Relaxed structures: P-3m1 Ba3MgNb2O9(11-20) on Amm2 KNbO3(010)

1 cell of Ba3MgNb2O9(11-20) on 3 of KNbO3(010), with [0001] along [10-1]; the film is strained by −1.2% and −2.8% in the plane and +1.4% along its normal. The learned potential PET-MAD placed the film on the substrate, for up to three pairs of terminations. DFT then relaxed up to 6 Å on each side of the interface, with the rest of the substrate held and the rest of the film rigid, and the same atoms of each slab alone.

The interface (21 Ba, 21 K, 7 Mg, 35 Nb and 126 O atoms), relaxed in r2SCAN+rVV10:
210
Lattice="3.9654 5.7014 0 -7.9309 5.7014 0 0 0 53.76" pbc="T T F"
O -1.982 1.568 6.821
O -5.947 7.27 6.821
O -1.982 7.27 6.821
K 0.002 0.03 7.787
K -3.964 5.731 7.787
K 0.002 5.731 7.787
O -3.966 3.104 8.077
O 0 3.104 8.077
O -3.965 8.806 8.077
Nb -1.983 2.7 8.176
Nb -5.948 8.402 8.176
Nb -1.983 8.402 8.176
O -5.948 4.515 9.406
O -1.983 4.515 9.406
O 1.983 4.515 9.406
O -1.983 1.567 9.609
O -5.949 7.269 9.609
O -1.984 7.269 9.609
O -0.001 0.091 10.947
Nb -5.934 5.601 10.923
Nb -1.968 5.601 10.923
Nb 1.997 5.601 10.923
O -3.967 5.793 10.947
O -0.001 5.793 10.947
K -3.962 2.858 10.972
K 0.003 2.858 10.972
K -3.962 8.559 10.972
O -5.948 4.355 12.339
O -1.983 4.355 12.339
O 1.983 4.355 12.339
O -1.983 1.504 12.364
O -5.948 7.205 12.364
O -1.983 7.205 12.364
Nb -1.983 2.756 13.772
O -3.965 2.938 13.772
O 0 2.938 13.772
K -3.965 5.684 13.772
K 0 5.684 13.772
Nb -5.948 8.457 13.772
Nb -1.983 8.457 13.772
O -3.965 8.639 13.772
K -3.965 11.385 13.772
O -1.983 1.504 15.18
O -5.948 4.355 15.206
O -1.983 4.355 15.206
O 1.983 4.355 15.206
O -5.948 7.205 15.18
O -1.983 7.205 15.18
O 0 0.087 16.614
K 0 2.833 16.614
Nb -5.948 5.606 16.614
Nb -1.983 5.606 16.614
Nb 1.983 5.606 16.614
O -3.965 5.788 16.614
O 0 5.788 16.614
K -3.965 8.534 16.614
K 0 8.534 16.614
O -1.983 1.504 18.047
O -5.948 4.355 18.022
O -1.983 4.355 18.022
O 1.983 4.355 18.022
O -5.948 7.205 18.047
O -1.983 7.205 18.047
Nb -1.983 2.756 19.455
O -3.965 2.938 19.455
O 0 2.938 19.455
K -3.965 5.684 19.455
K 0 5.684 19.455
Nb -5.948 8.457 19.455
Nb -1.983 8.457 19.455
O -3.965 8.639 19.455
K -3.965 11.385 19.455
O -1.98 1.501 20.862
O 1.99 4.344 20.881
O -5.948 4.354 20.878
O -1.979 4.362 20.908
O -5.942 7.197 20.861
O -1.984 7.196 20.863
O 0.009 0.075 22.288
K -0.011 2.837 22.275
Nb -5.997 5.611 22.289
Nb 1.937 5.593 22.29
Nb -2.032 5.664 22.318
O -3.966 5.775 22.302
O 0.016 5.773 22.293
K -3.974 8.528 22.303
K -0.014 8.539 22.283
O -1.958 1.483 23.725
O -5.938 4.322 23.687
O -1.986 4.321 23.734
O 1.987 4.355 23.705
O -5.968 7.188 23.713
O -1.97 7.156 23.701
Nb -1.981 2.801 25.052
O -3.94 2.877 25.144
Nb -5.95 8.455 25.133
O -3.971 8.591 25.127
O -0.013 2.922 25.161
K -3.989 5.693 25.17
K -0.006 5.697 25.151
Nb -1.985 8.547 25.167
K -3.951 11.375 25.17
O -5.954 7.237 26.541
O -1.972 9.885 26.518
O -1.979 1.492 26.573
O -1.981 4.271 26.617
O 1.967 4.282 26.605
O -1.971 7.169 26.562
Ba 0.015 2.848 28.036
Ba -3.982 2.865 28.04
Nb -2.032 5.635 28.005
Mg -5.943 5.703 27.973
O -0.006 5.749 28.017
Nb 2.038 5.731 27.997
O 3.926 5.713 28.023
O -3.918 5.754 28.032
Ba -3.958 8.569 28.024
O -1.97 4.349 29.418
O 1.977 7.092 29.394
O 1.981 4.317 29.464
O -1.987 7.138 29.475
O -5.941 7.199 29.53
O -1.988 9.949 29.528
Ba -0.011 0.027 30.92
Nb 1.932 2.791 30.945
Mg -1.98 2.863 30.925
O 0.034 2.903 30.932
Ba -3.953 5.713 30.923
Ba 0.005 5.727 30.922
O -0.029 8.549 30.933
O -3.969 8.582 30.935
Nb -1.928 8.643 30.937
O -5.947 7.199 32.346
O -1.982 9.944 32.348
O -1.978 4.346 32.441
O 1.986 4.296 32.394
O -1.984 7.147 32.392
O 1.978 7.098 32.442
Ba -3.973 2.872 33.853
Ba 0.008 2.866 33.855
Nb -2.036 5.647 33.853
Mg -5.947 5.721 33.854
O -3.934 5.741 33.853
O 0.001 5.72 33.853
O 3.936 5.7 33.853
Nb 2.037 5.794 33.853
Ba -3.964 8.573 33.854
O -1.982 4.348 35.267
O 1.981 4.296 35.312
O -1.98 7.146 35.315
O 1.984 7.093 35.269
O -5.943 7.197 35.362
O -1.987 9.949 35.363
Ba -0.008 0.022 36.775
Nb 1.93 2.796 36.774
Mg -1.981 2.871 36.775
O 0.032 2.891 36.774
Ba -3.958 5.717 36.776
Ba 0.001 5.723 36.775
O -3.964 8.57 36.774
Nb -1.929 8.645 36.774
O -0.03 8.55 36.774
O 1.986 4.296 38.236
O -1.984 7.147 38.233
O -5.947 7.199 38.188
O -1.982 9.944 38.19
O -1.978 4.346 38.283
O 1.978 7.098 38.284
Ba -3.973 2.872 39.696
Ba 0.008 2.866 39.697
Nb -2.036 5.647 39.695
Mg -5.947 5.721 39.696
O -3.934 5.741 39.695
O 0.001 5.72 39.695
O 3.936 5.7 39.695
Nb 2.037 5.794 39.695
Ba -3.964 8.573 39.696
O -1.982 4.348 41.109
O 1.984 7.093 41.111
O 1.981 4.296 41.154
O -1.98 7.146 41.157
O -5.943 7.197 41.204
O -1.987 9.949 41.205
Ba -7.912 5.705 42.521
Nb 1.934 2.82 42.611
Mg -1.973 2.935 42.638
O 0.04 2.935 42.595
Ba -3.913 5.676 42.633
O -0.007 8.53 42.611
O -3.986 8.591 42.613
Nb -1.89 8.582 42.627
Ba -0.039 5.717 42.666
O -2.06 7.135 43.956
O -1.833 1.445 44.068
O -6.003 7.227 44.074
O -1.984 9.889 44.063
O 2.017 4.237 44.159
O -1.99 4.39 44.175
Mg -5.991 5.696 45.251
Ba -3.909 8.524 45.431
O 0.114 5.693 45.498
Nb 2.069 5.93 45.454
Ba -0.134 3.035 45.578
O -4.066 5.751 45.66
O -3.94 11.208 45.692
Nb -2.098 5.731 45.751
Ba -3.896 2.899 45.862
O -1.98 7.377 46.653
O -1.896 1.383 46.841
O -1.925 4.376 46.932

The strained slab of P-3m1 Ba3MgNb2O9(11-20) alone (21 Ba, 7 Mg, 14 Nb and 63 O atoms), relaxed in r2SCAN+rVV10:
105
Lattice="3.9654 5.7014 0 -7.9309 5.7014 0 0 0 33.6" pbc="T T F"
O -1.91 4.4 6.633
O -1.886 1.424 6.755
O -1.988 7.386 6.921
Ba -3.902 2.91 7.729
Nb -2.102 5.742 7.819
O -4.073 5.752 7.92
O -3.945 11.202 7.869
Ba -0.125 3.051 8.021
O 0.12 5.717 8.078
Nb 2.076 5.951 8.124
Ba -3.926 8.531 8.138
Mg -5.997 5.703 8.329
O 2.021 4.262 9.436
O -1.987 4.394 9.4
O -1.815 1.451 9.521
O -6.006 7.238 9.5
O -1.988 9.9 9.516
O -2.056 7.143 9.623
Mg -1.972 2.948 10.943
Ba -3.912 5.681 10.937
Ba -0.034 5.727 10.907
Nb 1.935 2.832 10.974
O 0.041 2.949 10.978
O -0.006 8.538 10.957
O -3.986 8.595 10.963
Nb -1.89 8.589 10.952
Ba -7.91 5.714 11.052
O 1.986 4.305 12.419
O -5.946 7.208 12.372
O -1.983 7.156 12.417
O -1.981 9.953 12.374
O -1.977 4.356 12.466
O 1.979 7.107 12.468
Ba -3.972 2.881 13.879
Ba 0.008 2.875 13.881
Mg -5.946 5.73 13.88
Nb -2.035 5.656 13.879
O 0.002 5.729 13.879
O 3.936 5.709 13.879
O -3.933 5.75 13.879
Nb 2.037 5.803 13.879
Ba -3.963 8.582 13.88
O 1.982 4.306 15.338
O -1.981 4.357 15.293
O 1.984 7.102 15.295
O -1.979 7.155 15.34
O -5.942 7.206 15.387
O -1.987 9.958 15.389
Ba -0.007 0.031 16.8
Nb 1.93 2.805 16.8
Mg -1.981 2.88 16.801
O 0.032 2.9 16.8
Ba -3.957 5.726 16.802
Ba 0.002 5.731 16.801
O -3.964 8.579 16.8
O -0.029 8.559 16.799
Nb -1.928 8.654 16.8
O -5.946 7.208 18.214
O -1.981 9.953 18.216
O 1.986 4.305 18.261
O -1.977 4.356 18.308
O 1.979 7.107 18.31
O -1.983 7.156 18.259
Ba -3.972 2.881 19.721
Ba 0.008 2.875 19.723
Mg -5.946 5.73 19.722
Nb -2.035 5.656 19.721
O 0.002 5.729 19.721
O 3.936 5.709 19.721
O -3.933 5.75 19.721
Nb 2.037 5.803 19.721
Ba -3.963 8.582 19.722
O -1.981 4.357 21.135
O 1.984 7.102 21.137
O 1.982 4.306 21.18
O -5.942 7.206 21.229
O -1.979 7.155 21.182
O -1.987 9.958 21.231
Ba -7.911 5.714 22.547
Nb 1.935 2.829 22.637
O 0.041 2.943 22.621
O -0.007 8.539 22.637
O -3.985 8.6 22.639
Mg -1.972 2.944 22.663
Ba -3.913 5.686 22.659
Ba -0.038 5.726 22.692
Nb -1.89 8.591 22.653
O -2.059 7.144 23.982
O -1.832 1.454 24.094
O -6.002 7.236 24.1
O -1.984 9.898 24.089
O 2.017 4.246 24.184
O -1.989 4.399 24.201
Mg -5.99 5.705 25.276
O 0.115 5.702 25.523
Nb 2.07 5.939 25.48
Ba -3.909 8.533 25.457
Ba -0.134 3.044 25.604
O -4.065 5.76 25.686
O -3.939 11.217 25.718
Nb -2.097 5.74 25.777
Ba -3.895 2.908 25.888
O -1.98 7.386 26.679
O -1.895 1.392 26.866
O -1.925 4.385 26.957
